Relaxed crystal structures

Ti2VSiP5 (P4/nmm), relaxed in r2SCAN+rVV10:
{"group": "P4/nmm", "origin": 2, "cell": {"a": 3.186, "c": 23.235}, "sites": [["Ti", "2c", 0.25, 0.25, 0.0844], ["Ti", "2c", 0.25, 0.25, 0.7465], ["V", "2c", 0.25, 0.25, 0.4156], ["Si", "2c", 0.25, 0.25, 0.5255], ["P", "2c", 0.25, 0.25, 0.1986], ["P", "2c", 0.25, 0.25, 0.3072], ["P", "2c", 0.25, 0.25, 0.6296], ["P", "2c", 0.25, 0.25, 0.861], ["P", "2c", 0.25, 0.25, 0.97]]}

Ti2VSiP5 (Pnma), relaxed in r2SCAN+rVV10:
{"group": "Pnma", "cell": {"a": 6.057, "b": 9.941, "c": 8.197}, "sites": [["V", "4c", 0.2408, 0.25, 0.3393], ["Ti", "8d", 0.2335, 0.5803, 0.3304], ["Si", "4c", 0.1387, 0.25, 0.0457], ["P", "8d", 0.1158, 0.5866, 0.0372], ["P", "4c", 0.0894, 0.25, 0.636], ["P", "8d", 0.086, 0.5913, 0.6374]]}

Ti2VSiP5 (P3m1), relaxed in r2SCAN+rVV10:
{"group": "P3m1", "cell": {"a": 3.494, "c": 14.151}, "sites": [["P", "1b", "1/3", "2/3", 0], ["Ti", "1a", 0, 0, 0.0959], ["P", "1c", "2/3", "1/3", 0.2042], ["V", "1a", 0, 0, 0.3056], ["P", "1b", "1/3", "2/3", 0.4072], ["Ti", "1a", 0, 0, 0.5147], ["P", "1c", "2/3", "1/3", 0.6136], ["Si", "1c", "2/3", "1/3", 0.768], ["P", "1b", "1/3", "2/3", 0.8411]]}

Ti2VSiP5 (C2/m), relaxed in r2SCAN+rVV10:
{"group": "C2/m", "cell": {"a": 8.549, "b": 9.578, "c": 7.66, "beta": 119.29}, "sites": [["V", "4i", 0.1562, 0, 0.1837], ["Ti", "8j", 0.1551, 0.3289, 0.1953], ["P", "4i", 0.3821, 0, 0.0734], ["P", "8j", 0.3954, 0.3405, 0.0885], ["Si", "4i", 0.1754, 0, 0.5073], ["P", "8j", 0.1442, 0.3376, 0.5408]]}

Ti2VSiP5 (C2/m), relaxed in r2SCAN+rVV10:
{"group": "C2/m", "cell": {"a": 8.823, "b": 9.584, "c": 7.488, "beta": 121.88}, "sites": [["V", "4i", 0.1498, 0, 0.2032], ["Ti", "8j", 0.1635, 0.32, 0.2077], ["Si", "4i", 0.3694, 0, 0.0939], ["P", "8j", 0.3923, 0.3452, 0.0864], ["P", "4i", 0.136, 0, 0.5266], ["P", "8j", 0.1317, 0.3485, 0.521]]}

Ti2VSiP5 (P21/m), relaxed in r2SCAN+rVV10:
{"group": "P2_1/m", "cell": {"a": 3.347, "b": 3.341, "c": 22.236, "beta": 90.69}, "sites": [["Si", "2e", 0.7502, 0.25, 0], ["V", "2e", 0.2563, 0.25, 0.0854], ["P", "2e", 0.2516, 0.25, 0.1972], ["Ti", "2e", 0.2422, 0.25, 0.7569], ["P", "2e", 0.2373, 0.25, 0.8728], ["P", "2e", 0.7615, 0.25, 0.3312], ["P", "2e", 0.7374, 0.25, 0.6687], ["Ti", "2e", 0.263, 0.25, 0.4192], ["P", "2e", 0.2236, 0.25, 0.535]]}

Ti2VSiP5 (Pmmn), relaxed in r2SCAN+rVV10:
{"group": "Pmmn", "origin": 2, "cell": {"a": 3.335, "b": 10.038, "c": 7.406}, "sites": [["Si", "2b", 0.25, 0.75, -0.0087], ["P", "4e", 0.25, 0.0889, 0.0045], ["V", "2a", 0.25, 0.25, 0.2658], ["Ti", "4e", 0.25, 0.5813, 0.2584], ["P", "2a", 0.25, 0.25, 0.6059], ["P", "4e", 0.25, 0.5899, 0.6036]]}

Ti2VSiP5 (P212121), relaxed in r2SCAN+rVV10:
{"group": "P2_12_12_1", "cell": {"a": 6.062, "b": 9.946, "c": 8.184}, "sites": [["V", "4a", 0.2378, 0.585, 0.5885], ["Ti", "4a", 0.2341, 0.2472, 0.5795], ["Ti", "4a", 0.2365, 0.9157, 0.5789], ["Si", "4a", 0.1384, 0.5834, 0.296], ["P", "4a", 0.115, 0.2478, 0.2863], ["P", "4a", 0.1178, 0.9198, 0.2859], ["P", "4a", 0.0869, 0.2521, 0.8857], ["P", "4a", 0.0929, 0.58, 0.8899], ["P", "4a", 0.0808, 0.9205, 0.8814]]}

Ti2VSiP5 (P21/c), relaxed in r2SCAN+rVV10:
{"group": "P2_1/c", "cell": {"a": 9.935, "b": 8.201, "c": 6.057, "beta": 90.06}, "sites": [["V", "4e", 0.0822, 0.3376, 0.2396], ["Ti", "4e", 0.4127, 0.3325, 0.2344], ["Ti", "4e", 0.7491, 0.3304, 0.2335], ["Si", "4e", 0.081, 0.0454, 0.1338], ["P", "4e", 0.4174, 0.0387, 0.1224], ["P", "4e", 0.7545, 0.0373, 0.1162], ["P", "4e", 0.0775, 0.6385, 0.0879], ["P", "4e", 0.4189, 0.6355, 0.0872], ["P", "4e", 0.7605, 0.6367, 0.088]]}

Ti2VSiP5 (Pnma), relaxed in r2SCAN+rVV10:
{"group": "Pnma", "cell": {"a": 18.177, "b": 3.312, "c": 8.186}, "sites": [["V", "4c", 0.2446, 0.25, 0.1623], ["Ti", "4c", 0.5796, 0.25, 0.1688], ["Ti", "4c", 0.9116, 0.25, 0.1719], ["Si", "4c", 0.2121, 0.25, 0.4554], ["P", "4c", 0.5416, 0.25, 0.4627], ["P", "4c", 0.8706, 0.25, 0.4634], ["P", "4c", 0.2, 0.25, 0.8567], ["P", "4c", 0.528, 0.25, 0.8682], ["P", "4c", 0.8585, 0.25, 0.8682]]}

TiP2 (P4/nmm), relaxed in r2SCAN+rVV10:
{"group": "P4/nmm", "origin": 2, "cell": {"a": 3.371, "c": 7.485}, "sites": [["P", "2a", 0.75, 0.25, 0], ["Ti", "2c", 0.25, 0.25, 0.261], ["P", "2c", 0.25, 0.25, 0.6034]]}

Ti2VSiP5 (Pmn21), relaxed in r2SCAN+rVV10:
{"group": "Pmn2_1", "cell": {"a": 3.311, "b": 18.201, "c": 8.184}, "sites": [["Ti", "2a", 0, 0.0039, 0], ["Ti", "2a", 0, 0.3362, 0.0049], ["Ti", "2a", 0, 0.5052, 0.8402], ["Ti", "2a", 0, 0.6731, 0.0019], ["V", "2a", 0, 0.1706, 0.8361], ["V", "2a", 0, 0.8394, 0.8362], ["Si", "2a", 0, 0.2035, 0.1287], ["Si", "2a", 0, 0.8724, 0.1287], ["P", "2a", 0, 0.0446, 0.7073], ["P", "2a", 0, 0.0584, 0.3016], ["P", "2a", 0, 0.2156, 0.531], ["P", "2a", 0, 0.3743, 0.7105], ["P", "2a", 0, 0.3872, 0.306], ["P", "2a", 0, 0.5432, 0.1326], ["P", "2a", 0, 0.5551, 0.5377], ["P", "2a", 0, 0.7139, 0.7098], ["P", "2a", 0, 0.7263, 0.3057], ["P", "2a", 0, 0.8848, 0.531]]}
